Relaxed point defects in PtS2 (P-3m1)

Each is one defect in a periodic cell, named by the atoms that it adds and removes. Nearby atoms may have rearranged, and its site needn't be the most stable one. Unless it was free, the lattice is the bulk crystal's, which may come from another functional.

One interstitial Co atom (CoPt39S78, charge -1), relaxed in r2SCAN+rVV10:
118
Lattice="12.4335 3.0765 5.1265 7.1048 6.153 -10.253 -1.7762 9.2295 10.253" pbc="T T T"
Pt 7.072 6.14 -10.184
Co 8.874 7.18 -8.412
S 12.449 7.175 -6.368
S 8.877 7.177 -6.348
Pt 7.093 6.147 -5.13
Pt 10.666 6.149 -5.14
Pt 8.879 9.243 -5.133
Pt 12.433 9.235 -5.147
Pt 15.975 9.233 -5.134
S 5.313 5.124 -3.887
S 8.887 5.133 -3.91
S 7.106 8.201 -3.909
S 10.66 8.206 -3.919
S 14.2 8.209 -3.911
S 17.723 8.186 -3.884
S 8.877 11.294 -3.884
S 7.168 4.136 -1.322
S 5.325 7.168 -1.269
S 8.898 7.178 -1.261
S 7.105 10.189 -1.297
S 3.533 4.09 -1.23
S 12.437 7.18 -1.236
S 15.977 7.175 -1.216
S 17.751 10.249 -1.225
S 10.655 10.253 -1.246
S 14.209 10.252 -1.232
S 5.325 13.349 -1.215
S 8.874 13.348 -1.219
S 12.432 13.326 -1.244
Pt 7.113 6.15 -0.051
Pt 5.33 3.079 -0.045
Pt 3.553 6.157 -0.022
Pt 10.66 6.155 -0.017
Pt 14.201 6.155 0.008
Pt 5.331 9.217 -0.045
Pt 8.876 9.217 -0.032
Pt 12.429 9.229 -0.01
Pt 15.976 9.228 0.006
Pt 7.101 12.305 -0.027
Pt 10.658 12.301 -0.016
Pt 14.207 12.307 -0.012
Pt 17.759 12.309 -0.005
Pt 1.775 3.112 0.062
S 5.344 5.127 1.176
S 8.88 5.126 1.189
S 12.424 5.126 1.227
S 1.776 5.17 1.233
S 3.56 8.208 1.207
S 7.095 8.198 1.194
S 10.651 8.205 1.216
S 14.196 8.207 1.231
S 5.333 11.263 1.189
S 8.87 11.268 1.191
S 12.431 11.28 1.214
S 15.981 11.286 1.221
S 10.689 14.341 1.228
S 14.21 14.363 1.205
S 17.753 14.362 1.225
S 3.592 2.082 1.368
S 7.103 14.303 1.376
S 8.815 7.216 3.839
S -0.002 4.12 3.903
S 3.547 4.121 3.894
S 7.103 4.108 3.878
S 10.666 4.099 3.913
S 1.771 7.189 3.91
S 5.309 7.187 3.893
S 12.437 7.171 3.91
S 3.541 10.259 3.908
S 7.09 10.262 3.889
S 10.65 10.259 3.889
S 14.203 10.258 3.887
S 5.309 13.317 3.9
S 8.885 13.325 3.895
S 12.434 13.331 3.897
S 15.975 13.336 3.876
S 14.205 16.408 3.897
Pt -0.003 6.163 5.139
Pt 3.546 6.162 5.135
Pt 7.093 6.161 5.101
Pt 10.649 6.157 5.103
Pt 1.771 9.236 5.141
Pt 5.32 9.234 5.125
Pt 8.867 9.235 5.105
Pt 12.427 9.237 5.118
Pt 3.539 12.304 5.142
Pt 7.1 12.306 5.122
Pt 10.66 12.305 5.127
Pt 14.211 12.304 5.117
Pt 12.437 15.381 5.127
Pt 15.98 15.379 5.119
S 5.329 5.125 6.346
S 8.87 5.143 6.325
S 7.1 8.204 6.337
S 10.64 8.206 6.325
S 8.88 11.281 6.349
S -0.01 8.218 6.369
S 3.55 8.212 6.364
S 1.76 11.282 6.374
S 5.326 11.283 6.358
S 12.438 11.282 6.352
S 14.213 14.349 6.352
S 10.667 14.354 6.354
S 12.386 5.162 6.506
S 8.882 7.177 9.014
S 3.53 10.249 9.023
S 7.107 10.252 8.99
S 10.664 10.259 9.022
S 8.898 13.337 8.999
S 12.434 13.335 9.031
S -0.008 10.256 9.137
Pt 5.332 9.23 10.228
Pt 8.879 9.234 10.234
Pt 7.11 12.312 10.204
Pt 10.652 12.309 10.248
Pt 1.801 9.217 10.314
S 5.334 11.297 11.427
S 8.869 11.282 11.464
